Relaxed structures: F-43m AlP(100) on Fm-3m SrO(100)

8 cells of AlP(100) on 9 of SrO(100), with [001] along [011]; the film is strained by +0.0% and +0.0% in the plane and +0.1% along its normal. The learned potential PET-MAD placed the film on the substrate, for up to three pairs of terminations. DFT then relaxed up to 6 Å on each side of the interface, with the rest of the substrate held and the rest of the film rigid, and the same atoms of each slab alone.

The interface (56 Al, 63 O, 56 P and 63 Sr atoms), relaxed in r2SCAN+rVV10:
238
Lattice="10.9224 0 0 0 10.9224 0 0 0 48" pbc="T T F"
Sr 0 0 6.551
Sr 3.64 0 6.551
Sr 7.281 0 6.551
O 1.819 1.816 6.622
O 5.46 1.816 6.622
O 9.101 1.816 6.622
Sr 0 3.641 6.551
Sr 3.64 3.641 6.551
Sr 7.281 3.641 6.551
O 1.819 5.457 6.622
O 5.46 5.457 6.622
O 9.101 5.457 6.622
Sr 0 7.282 6.551
Sr 3.64 7.282 6.551
Sr 7.281 7.282 6.551
O 1.819 9.098 6.622
O 5.46 9.098 6.622
O 9.101 9.098 6.622
O 3.639 0.001 9.103
O 7.28 0.001 9.103
O 10.921 0.001 9.103
Sr 1.821 1.822 9.101
Sr 5.462 1.822 9.101
Sr 9.102 1.822 9.101
O 3.639 3.642 9.103
O 7.28 3.642 9.103
O 10.921 3.642 9.103
Sr 1.821 5.463 9.101
Sr 5.462 5.463 9.101
Sr 9.102 5.463 9.101
O 3.639 7.283 9.103
O 7.28 7.283 9.103
O 10.921 7.283 9.103
Sr 1.821 9.104 9.101
Sr 5.462 9.104 9.101
Sr 9.102 9.104 9.101
Sr 0 0 11.683
Sr 3.641 0 11.683
Sr 7.282 0 11.683
O 1.82 1.82 11.683
O 5.461 1.82 11.683
O 9.102 1.82 11.683
Sr 0 3.641 11.683
Sr 3.641 3.641 11.683
Sr 7.282 3.641 11.683
O 1.82 5.461 11.683
O 5.461 5.461 11.683
O 9.102 5.461 11.683
Sr 0 7.282 11.683
Sr 3.641 7.282 11.683
Sr 7.282 7.282 11.683
O 1.82 9.102 11.683
O 5.461 9.102 11.683
O 9.102 9.102 11.683
O 0 0 14.257
O 3.641 0 14.257
O 7.282 0 14.257
Sr 1.82 1.82 14.257
Sr 5.461 1.82 14.257
Sr 9.102 1.82 14.257
O 0 3.641 14.257
O 3.641 3.641 14.257
O 7.282 3.641 14.257
Sr 1.82 5.461 14.257
Sr 5.461 5.461 14.257
Sr 9.102 5.461 14.257
O 0 7.282 14.257
O 3.641 7.282 14.257
O 7.282 7.282 14.257
Sr 1.82 9.102 14.257
Sr 5.461 9.102 14.257
Sr 9.102 9.102 14.257
Sr 0 0 16.832
Sr 3.641 0 16.832
Sr 7.282 0 16.832
O 1.82 1.82 16.832
O 5.461 1.82 16.832
O 9.102 1.82 16.832
Sr 0 3.641 16.832
Sr 3.641 3.641 16.832
Sr 7.282 3.641 16.832
O 1.82 5.461 16.832
O 5.461 5.461 16.832
O 9.102 5.461 16.832
Sr 0 7.282 16.832
Sr 3.641 7.282 16.832
Sr 7.282 7.282 16.832
O 1.82 9.102 16.832
O 5.461 9.102 16.832
O 9.102 9.102 16.832
Sr 1.822 1.82 19.277
O 3.666 3.666 19.305
O 10.899 10.899 19.305
Sr 5.459 1.776 19.375
Sr 9.104 1.865 19.375
O 10.893 3.671 19.386
Sr 1.778 5.46 19.375
Sr 5.459 5.46 19.439
Sr 1.866 9.106 19.375
Sr 9.105 9.105 19.438
O 3.671 10.893 19.38
O 7.282 3.718 19.474
Sr 9.113 5.452 19.491
O 3.718 7.282 19.475
O 10.847 7.283 19.474
Sr 5.451 9.113 19.491
O 7.282 10.847 19.475
O 7.282 7.282 19.713
O 1.822 1.822 21.639
O 5.439 1.802 21.745
O 9.124 1.84 21.745
O 1.803 5.441 21.745
O 1.841 9.127 21.745
Sr 0.128 0.128 21.756
Sr 3.516 3.516 21.757
Sr 7.286 0.187 22.106
Sr 7.277 3.456 22.105
Sr 0.187 7.289 22.104
Sr 3.456 7.28 22.107
Sr 3.466 0.177 22.281
Sr 0.175 3.468 22.267
O 5.207 5.205 22.405
O 9.362 9.361 22.406
O 9.049 5.518 22.526
Sr 7.282 7.284 22.483
O 5.518 9.05 22.529
Al 4.859 4.863 24.128
Al 9.705 9.71 24.128
Al 9.378 5.191 24.25
Al 5.192 9.377 24.254
P 0.368 0.379 24.784
P 3.268 3.279 24.785
P 6.082 0.458 24.939
P 8.474 3.199 24.941
P 0.448 6.096 24.941
P 3.189 8.488 24.939
P 6.202 6.22 25.242
P 8.35 8.366 25.243
Al 4.576 1.837 26.232
Al 9.982 1.821 26.232
Al 1.826 4.588 26.232
Al 1.811 9.994 26.232
Al 7.311 4.544 26.504
Al 4.528 7.324 26.506
Al 10.026 7.259 26.504
Al 7.246 10.042 26.505
P 3.163 0.485 27.616
P 0.472 3.175 27.616
P 8.68 0.507 27.741
P 5.878 3.154 27.74
P 3.141 5.89 27.742
P 0.493 8.693 27.74
P 8.675 5.895 27.868
P 5.882 8.688 27.867
Al 1.817 1.831 29.052
Al 7.279 1.831 29.112
Al 10.068 4.502 29.112
Al 4.54 4.552 29.107
Al 1.817 7.292 29.112
Al 10.018 10.031 29.107
Al 4.489 10.081 29.112
Al 7.278 7.292 29.151
P 0.452 0.465 30.48
P 5.913 0.465 30.48
P 3.183 3.196 30.48
P 8.644 3.196 30.48
P 0.452 5.926 30.48
P 5.913 5.926 30.48
P 3.183 8.657 30.48
P 8.644 8.657 30.48
Al 4.548 1.831 31.846
Al 10.009 1.831 31.846
Al 1.817 4.561 31.846
Al 7.279 4.561 31.846
Al 4.548 7.292 31.846
Al 10.009 7.292 31.846
Al 1.817 10.022 31.846
Al 7.279 10.022 31.846
P 3.183 0.465 33.213
P 8.644 0.465 33.213
P 0.452 3.196 33.213
P 5.913 3.196 33.213
P 3.183 5.926 33.213
P 8.644 5.926 33.213
P 0.452 8.657 33.213
P 5.913 8.657 33.213
Al 1.817 1.831 34.58
Al 7.279 1.831 34.58
Al 4.548 4.561 34.58
Al 10.009 4.561 34.58
Al 1.817 7.292 34.58
Al 7.279 7.292 34.58
Al 4.548 10.022 34.58
Al 10.009 10.022 34.58
P 0.452 0.465 35.947
P 5.913 0.465 35.947
P 3.183 3.196 35.947
P 8.644 3.196 35.947
P 0.452 5.926 35.947
P 5.913 5.926 35.947
P 3.183 8.657 35.947
P 8.644 8.657 35.947
Al 4.552 1.835 37.325
Al 10.013 1.835 37.325
Al 1.818 4.562 37.302
Al 7.279 4.562 37.302
Al 4.552 7.296 37.325
Al 10.013 7.296 37.325
Al 1.818 10.023 37.302
Al 7.279 10.023 37.302
P 3.17 0.458 38.671
P 8.631 0.458 38.671
P 0.463 3.212 38.681
P 5.925 3.212 38.681
P 3.17 5.919 38.671
P 8.631 5.919 38.671
P 0.463 8.673 38.681
P 5.925 8.673 38.681
Al 1.821 1.833 40.066
Al 7.282 1.833 40.066
Al 4.546 4.57 40.067
Al 10.008 4.57 40.067
Al 1.821 7.295 40.066
Al 7.282 7.295 40.066
Al 4.546 10.031 40.067
Al 10.008 10.031 40.067
Al 1.803 4.561 41.449
Al 7.264 4.561 41.449
Al 1.803 10.023 41.449
Al 7.264 10.023 41.449
P 0.273 0.653 41.476
P 5.734 0.653 41.476
P 3.355 3.029 41.478
P 8.816 3.029 41.478
P 0.273 6.114 41.476
P 5.734 6.114 41.476
P 3.355 8.49 41.478
P 8.816 8.49 41.478

The strained slab of F-43m AlP(100) alone (56 Al and 56 P atoms), relaxed in r2SCAN+rVV10:
112
Lattice="10.9224 0 0 0 10.9224 0 0 0 30.24" pbc="T T F"
P 0.634 0.648 6.838
P 6.095 0.649 6.839
P 3.001 3.016 6.839
P 8.462 3.014 6.84
Al 4.549 4.562 6.815
Al 10.009 4.561 6.817
P 0.634 6.109 6.839
P 6.096 6.11 6.839
P 3 8.477 6.839
P 8.462 8.476 6.839
Al 4.548 10.024 6.816
Al 10.009 10.022 6.815
Al 4.549 1.834 8.261
Al 10.011 1.832 8.262
Al 1.819 4.564 8.262
Al 7.28 4.564 8.262
Al 4.549 7.295 8.261
Al 10.01 7.293 8.262
Al 1.818 10.025 8.262
Al 7.28 10.025 8.261
P 3.192 0.461 9.652
P 8.652 0.46 9.652
P 0.446 3.205 9.652
P 5.907 3.206 9.652
P 3.192 5.922 9.652
P 8.652 5.921 9.652
P 0.445 8.666 9.652
P 5.907 8.667 9.652
Al 1.818 1.832 11.012
Al 7.279 1.832 11.012
Al 4.548 4.563 11.026
Al 10.01 4.563 11.026
Al 1.818 7.293 11.012
Al 7.279 7.294 11.012
Al 4.548 10.024 11.026
Al 10.01 10.024 11.026
P 0.453 0.466 12.387
P 5.914 0.466 12.387
P 3.183 3.197 12.387
P 8.645 3.197 12.387
P 0.453 5.928 12.387
P 5.914 5.928 12.387
P 3.183 8.658 12.387
P 8.645 8.658 12.387
Al 4.549 1.832 13.754
Al 10.01 1.832 13.754
Al 1.818 4.562 13.754
Al 7.279 4.562 13.754
Al 4.549 7.293 13.754
Al 10.01 7.293 13.754
Al 1.818 10.024 13.754
Al 7.279 10.024 13.754
P 3.183 0.466 15.121
P 8.645 0.466 15.121
P 0.453 3.197 15.121
P 5.914 3.197 15.121
P 3.183 5.928 15.121
P 8.645 5.928 15.121
P 0.453 8.658 15.121
P 5.914 8.658 15.121
Al 1.818 1.832 16.487
Al 7.279 1.832 16.487
Al 4.549 4.562 16.487
Al 10.01 4.562 16.487
Al 1.818 7.293 16.487
Al 7.279 7.293 16.487
Al 4.549 10.024 16.487
Al 10.01 10.024 16.487
P 0.453 0.466 17.854
P 5.914 0.466 17.854
P 3.183 3.197 17.854
P 8.645 3.197 17.854
P 0.453 5.928 17.854
P 5.914 5.928 17.854
P 3.183 8.658 17.854
P 8.645 8.658 17.854
Al 4.553 1.836 19.232
Al 10.014 1.836 19.232
Al 1.818 4.563 19.209
Al 7.279 4.563 19.209
Al 4.553 7.297 19.232
Al 10.014 7.297 19.232
Al 1.818 10.025 19.209
Al 7.279 10.025 19.209
P 3.171 0.459 20.579
P 8.632 0.459 20.579
P 0.464 3.213 20.588
P 5.925 3.213 20.588
P 3.171 5.92 20.579
P 8.632 5.92 20.579
P 0.464 8.674 20.588
P 5.925 8.674 20.588
Al 1.821 1.835 21.973
Al 7.283 1.835 21.973
Al 4.547 4.571 21.974
Al 10.008 4.571 21.974
Al 1.821 7.296 21.973
Al 7.283 7.296 21.973
Al 4.547 10.032 21.974
Al 10.008 10.032 21.974
P 0.274 0.654 23.383
P 5.735 0.654 23.383
P 3.355 3.03 23.385
P 8.816 3.03 23.385
Al 1.804 4.563 23.356
Al 7.265 4.563 23.356
P 0.274 6.115 23.383
P 5.735 6.115 23.383
P 3.355 8.492 23.385
P 8.816 8.492 23.385
Al 1.804 10.024 23.356
Al 7.265 10.024 23.356

The interface (56 Al, 63 O, 56 P and 63 Sr atoms), relaxed in r2SCAN+rVV10:
238
Lattice="10.9224 0 0 0 10.9224 0 0 0 51.2" pbc="T T F"
Sr 0 0 6.626
Sr 3.64 0 6.626
Sr 7.281 0 6.626
Sr 0 3.641 6.626
Sr 3.64 3.641 6.626
Sr 7.281 3.641 6.626
Sr 0 7.282 6.626
Sr 3.64 7.282 6.626
Sr 7.281 7.282 6.626
O 1.819 1.816 6.696
O 5.46 1.816 6.696
O 9.101 1.816 6.696
O 1.819 5.457 6.696
O 5.46 5.457 6.696
O 9.101 5.457 6.696
O 1.819 9.098 6.696
O 5.46 9.098 6.696
O 9.101 9.098 6.696
O 3.639 0.001 9.177
O 7.28 0.001 9.177
O 10.921 0.001 9.177
Sr 1.821 1.822 9.176
Sr 5.462 1.822 9.176
Sr 9.102 1.822 9.176
O 3.639 3.642 9.177
O 7.28 3.642 9.177
O 10.921 3.642 9.177
Sr 1.821 5.463 9.176
Sr 5.462 5.463 9.176
Sr 9.102 5.463 9.176
O 3.639 7.283 9.177
O 7.28 7.283 9.177
O 10.921 7.283 9.177
Sr 1.821 9.104 9.176
Sr 5.462 9.104 9.176
Sr 9.102 9.104 9.176
Sr 0 0 11.757
Sr 3.641 0 11.757
Sr 7.282 0 11.757
O 1.82 1.82 11.757
O 5.461 1.82 11.757
O 9.102 1.82 11.757
Sr 0 3.641 11.757
Sr 3.641 3.641 11.757
Sr 7.282 3.641 11.757
O 1.82 5.461 11.757
O 5.461 5.461 11.757
O 9.102 5.461 11.757
Sr 0 7.282 11.757
Sr 3.641 7.282 11.757
Sr 7.282 7.282 11.757
O 1.82 9.102 11.757
O 5.461 9.102 11.757
O 9.102 9.102 11.757
O 0 0 14.332
O 3.641 0 14.332
O 7.282 0 14.332
Sr 1.82 1.82 14.332
Sr 5.461 1.82 14.332
Sr 9.102 1.82 14.332
O 0 3.641 14.332
O 3.641 3.641 14.332
O 7.282 3.641 14.332
Sr 1.82 5.461 14.332
Sr 5.461 5.461 14.332
Sr 9.102 5.461 14.332
O 0 7.282 14.332
O 3.641 7.282 14.332
O 7.282 7.282 14.332
Sr 1.82 9.102 14.332
Sr 5.461 9.102 14.332
Sr 9.102 9.102 14.332
Sr 0 0 16.906
Sr 3.641 0 16.906
Sr 7.282 0 16.906
O 1.82 1.82 16.906
O 5.461 1.82 16.906
O 9.102 1.82 16.906
Sr 0 3.641 16.906
Sr 3.641 3.641 16.906
Sr 7.282 3.641 16.906
O 1.82 5.461 16.906
O 5.461 5.461 16.906
O 9.102 5.461 16.906
Sr 0 7.282 16.906
Sr 3.641 7.282 16.906
Sr 7.282 7.282 16.906
O 1.82 9.102 16.906
O 5.461 9.102 16.906
O 9.102 9.102 16.906
Sr 5.456 9.105 19.423
O 10.918 0.002 19.5
Sr 1.803 1.822 19.473
Sr 5.465 1.826 19.487
Sr 9.098 1.828 19.475
O 0.001 3.648 19.475
O 3.626 3.642 19.485
O 7.28 3.645 19.496
Sr 1.815 5.461 19.472
Sr 5.467 5.462 19.492
Sr 9.089 5.46 19.477
O 3.667 7.318 19.547
O 7.241 7.333 19.546
O 10.919 7.281 19.499
Sr 1.811 9.107 19.498
Sr 9.097 9.108 19.485
O 3.664 10.892 19.541
O 7.24 10.88 19.541
O 5.468 1.754 21.903
O 9.077 1.796 21.897
O 5.466 5.537 21.905
O 9.074 5.501 21.911
O 1.854 9.102 21.934
O 9.034 9.116 21.918
O 1.806 1.82 21.95
Sr 3.632 3.626 22.042
Sr 0.002 3.663 22.043
O 1.814 5.476 21.957
Sr 10.92 0.002 22.103
Sr 3.532 0.105 22.101
Sr 7.349 0.118 22.127
Sr 7.269 3.65 22.119
Sr 3.549 7.196 22.108
Sr -0.001 7.275 22.055
Sr 7.364 7.189 22.156
O 5.35 9.098 22.706
P 5.359 9.369 24.333
P 9.798 8.954 24.527
P 9.562 3.114 24.746
P 5.139 3.957 24.711
Al 3.844 9.891 26.125
Al 5.676 8.035 26.233
Al 0.126 2.496 26.289
Al 5.774 2.554 26.331
Al 3.723 4.613 26.303
Al 8.978 4.592 26.325
Al 0.099 8.126 26.254
Al 9.034 10.056 26.307
P 4.648 0.822 27.415
P 1.912 3.566 27.414
P 1.958 9.032 27.367
P 10.133 6.294 27.463
P 4.63 6.353 27.53
P 7.37 9.02 27.547
P 10.121 0.794 27.573
P 7.383 3.575 27.675
Al 3.276 2.177 28.819
Al 3.251 7.704 28.85
Al 5.998 10.411 28.85
Al 0.598 4.96 28.861
Al 5.989 4.985 28.93
Al 8.76 7.652 28.876
Al 0.634 10.365 28.856
Al 8.76 2.167 28.963
P 1.937 0.842 30.237
P 4.622 3.558 30.231
P 10.148 3.588 30.24
P 1.931 6.316 30.247
P 4.64 9.042 30.232
P 10.141 9.03 30.23
P 7.363 0.819 30.271
P 7.395 6.317 30.265
Al 0.562 2.211 31.614
Al 6.023 2.211 31.614
Al 3.293 4.941 31.614
Al 8.754 4.941 31.614
Al 0.562 7.672 31.614
Al 6.023 7.672 31.614
Al 3.293 10.402 31.614
Al 8.754 10.402 31.614
P 4.658 0.845 32.981
P 10.119 0.845 32.981
P 1.927 3.576 32.981
P 7.389 3.576 32.981
P 4.658 6.306 32.981
P 10.119 6.306 32.981
P 1.927 9.037 32.981
P 7.389 9.037 32.981
Al 3.293 2.211 34.347
Al 8.754 2.211 34.347
Al 0.562 4.941 34.347
Al 6.023 4.941 34.347
Al 3.293 7.672 34.347
Al 8.754 7.672 34.347
Al 0.562 10.402 34.347
Al 6.023 10.402 34.347
P 1.927 0.845 35.714
P 7.389 0.845 35.714
P 4.658 3.576 35.714
P 10.119 3.576 35.714
P 1.927 6.306 35.714
P 7.389 6.306 35.714
P 4.658 9.037 35.714
P 10.119 9.037 35.714
Al 0.562 2.211 37.081
Al 6.023 2.211 37.081
Al 3.293 4.941 37.081
Al 8.754 4.941 37.081
Al 0.562 7.672 37.081
Al 6.023 7.672 37.081
Al 3.293 10.402 37.081
Al 8.754 10.402 37.081
P 4.659 0.844 38.424
P 10.12 0.844 38.424
P 4.659 6.305 38.424
P 10.12 6.305 38.424
P 1.925 3.579 38.461
P 7.386 3.579 38.461
P 1.925 9.041 38.461
P 7.386 9.041 38.461
Al 3.315 2.192 39.798
Al 8.776 2.192 39.798
Al 0.54 4.967 39.806
Al 6.001 4.967 39.806
Al 3.315 7.653 39.798
Al 8.776 7.653 39.798
Al 0.54 10.428 39.806
Al 6.001 10.428 39.806
P 1.928 0.852 41.181
P 7.389 0.852 41.181
P 4.654 3.575 41.181
P 10.116 3.575 41.181
P 1.928 6.314 41.181
P 7.389 6.314 41.181
P 4.654 9.036 41.181
P 10.116 9.036 41.181
Al 0.912 2.564 42.457
Al 6.373 2.564 42.457
Al 2.946 4.596 42.453
Al 8.407 4.596 42.453
Al 0.912 8.025 42.457
Al 6.373 8.025 42.457
Al 2.946 10.058 42.453
Al 8.407 10.058 42.453
P 1.901 3.611 44.149
P 7.362 3.611 44.149
P 1.901 9.072 44.149
P 7.362 9.072 44.149

The strained slab of F-43m AlP(100) alone (56 Al and 56 P atoms), relaxed in r2SCAN+rVV10:
112
Lattice="10.9224 0 0 0 10.9224 0 0 0 33.6" pbc="T T F"
P 4.6 3.594 6.992
P 10.061 3.593 6.991
P 4.6 9.055 6.991
P 10.062 9.054 6.992
Al 0.167 2.586 8.661
Al 5.628 2.587 8.663
Al 3.594 4.622 8.664
Al 9.055 4.621 8.662
Al 0.168 8.047 8.663
Al 5.629 8.048 8.662
Al 3.594 10.083 8.662
Al 9.056 10.082 8.664
P 4.613 0.872 9.947
P 10.075 0.872 9.947
P 1.879 3.604 9.946
P 7.341 3.605 9.947
P 4.614 6.334 9.947
P 10.074 6.332 9.947
P 1.88 9.066 9.947
P 7.341 9.065 9.947
Al 3.231 2.223 11.331
Al 8.692 2.223 11.331
Al 0.53 4.982 11.334
Al 5.99 4.982 11.334
Al 3.231 7.684 11.331
Al 8.693 7.684 11.331
Al 0.53 10.443 11.334
Al 5.991 10.443 11.334
P 1.882 0.871 12.71
P 7.343 0.871 12.71
P 4.612 3.601 12.69
P 10.073 3.601 12.689
P 1.882 6.332 12.71
P 7.343 6.332 12.71
P 4.612 9.062 12.689
P 10.073 9.062 12.69
Al 0.515 2.235 14.066
Al 5.977 2.235 14.066
Al 3.246 4.966 14.066
Al 8.707 4.966 14.066
Al 0.515 7.696 14.066
Al 5.977 7.696 14.066
Al 3.246 10.427 14.066
Al 8.707 10.427 14.066
P 4.611 0.87 15.433
P 10.073 0.87 15.433
P 1.881 3.6 15.433
P 7.342 3.6 15.433
P 4.611 6.331 15.433
P 10.073 6.331 15.433
P 1.881 9.061 15.433
P 7.342 9.061 15.433
Al 3.246 2.235 16.8
Al 8.707 2.235 16.8
Al 0.515 4.966 16.8
Al 5.977 4.966 16.8
Al 3.246 7.696 16.8
Al 8.707 7.696 16.8
Al 0.515 10.427 16.8
Al 5.977 10.427 16.8
P 1.881 0.87 18.167
P 7.342 0.87 18.167
P 4.611 3.6 18.167
P 10.073 3.6 18.167
P 1.881 6.331 18.167
P 7.342 6.331 18.167
P 4.611 9.061 18.167
P 10.073 9.061 18.167
Al 0.515 2.235 19.534
Al 5.977 2.235 19.534
Al 3.246 4.966 19.534
Al 8.707 4.966 19.534
Al 0.515 7.696 19.534
Al 5.977 7.696 19.534
Al 3.246 10.427 19.534
Al 8.707 10.427 19.534
P 4.612 0.868 20.876
P 10.073 0.868 20.876
P 1.878 3.604 20.913
P 7.339 3.604 20.913
P 4.612 6.33 20.876
P 10.073 6.33 20.876
P 1.878 9.065 20.913
P 7.339 9.065 20.913
Al 3.268 2.216 22.251
Al 8.729 2.216 22.251
Al 0.494 4.991 22.259
Al 5.955 4.991 22.259
Al 3.268 7.677 22.251
Al 8.729 7.677 22.251
Al 0.494 10.452 22.259
Al 5.955 10.452 22.259
P 1.881 0.877 23.633
P 7.342 0.877 23.633
P 4.608 3.6 23.634
P 10.069 3.6 23.634
P 1.881 6.338 23.633
P 7.342 6.338 23.633
P 4.608 9.061 23.634
P 10.069 9.061 23.634
Al 0.865 2.589 24.91
Al 6.326 2.589 24.91
Al 2.899 4.621 24.905
Al 8.36 4.621 24.905
Al 0.865 8.05 24.91
Al 6.326 8.05 24.91
Al 2.899 10.082 24.905
Al 8.36 10.082 24.905
P 1.854 3.636 26.601
P 7.316 3.636 26.601
P 1.854 9.097 26.601
P 7.316 9.097 26.601
